Computed properties of MgZr3P (Pm-3m)

MgZr3P was modelled from MgZr3N (Pm-3m; itself a constructed crystal) by replacing N by P.

r2SCAN: meta-GGA DFT (our DFT code), gave the structure
HSE06: hybrid DFT (our DFT code), relaxed for itself
PBEsol: plane-wave DFT (VASP), relaxed for itself
MACE-MPA-0: machine-learned potential, relaxed for itself

Computing times, on virtual CPUs of a shared AMD EPYC server
Method | k-points | One run
r2SCAN (our DFT code) | 8×8×8 | 20 s on 1 CPU
r2SCAN (VASP) | 8×8×8 | not given
PBEsol (VASP) | 8×8×8 | not given
MS2 (GPAW) | 8×8×8 | not given
MS-PBEl (VASP) | 8×8×8 | not given
HSE06 (our DFT code) | 8×8×8 | 32 s on 6 CPUs
MACE-MPA-0 | n/a | under 1 s on 1 CPU
One run is the wall time to compute the 5-atom cell from scratch, at fixed geometry with those k-points, plus any analysis of its bands, orbitals and charges, which differs between methods.

A machine-learned potential finds that this structure, once disturbed, distorts and gains at least 15 meV per atom. The formation energy's elemental references include orthorhombic P. HSE06 tends to make a metal's bands too wide and its moments too large, so a GGA is often nearer to measurement. The density of states is a broadened average over interpolated bands, and can be 20% or more from the value at the Fermi level itself.

Cubic, Pm-3m (No. 221), with a = 4.909 Å
P 1b (1/2, 1/2, 1/2)
Mg 1a (0, 0, 0)
Zr 3c (0, 1/2, 1/2)

Property | r2SCAN | HSE06 | PBEsol | MACE-MPA-0
Formation energy (eV/atom) | −0.421 | −0.446 | −0.364 | −0.285
Volume per atom (Å³) | 23.66 | 23.36 | 23.10 | 23.53
Bulk modulus (GPa) | n/a | 103 | 100 | 87
Density of states at E_F (states/eV per atom) | 0.63 | 0.53 | 0.66 | n/a
Shear modulus (GPa) | n/a | 60 | 54 | 35
Debye temperature from elasticity (K) | n/a | 414 | 393 | 321
Highest phonon at Γ (cm⁻¹) | 498 | 516 | 510 | 465

It has no band gap in r2SCAN, and the states at the Fermi level are mainly Zr d. It has none in HSE06 either.

At 0 K, r2SCAN finds no imaginary vibration at the zone centre, though MACE-MPA-0 finds it unstable, with imaginary vibration in a supercell of 40 atoms (down to 81i cm⁻¹).